Relaxed crystal structures

Ba3SrTi4O12 (I4mm), relaxed in r2SCAN:
{"group": "I4mm", "cell": {"a": 7.912, "c": 8.123}, "sites": [["Ba", "2a", 0, 0, 0], ["Ba", "4b", 0, 0.5, 0.0006], ["Sr", "2a", 0, 0, 0.5089], ["Ti", "8c", 0.2492, 0.2492, 0.2591], ["O", "8c", 0.2466, 0.2466, 0.4848], ["O", "8d", 0.2476, 0, 0.7399], ["O", "8d", 0.2492, 0, 0.2408]]}
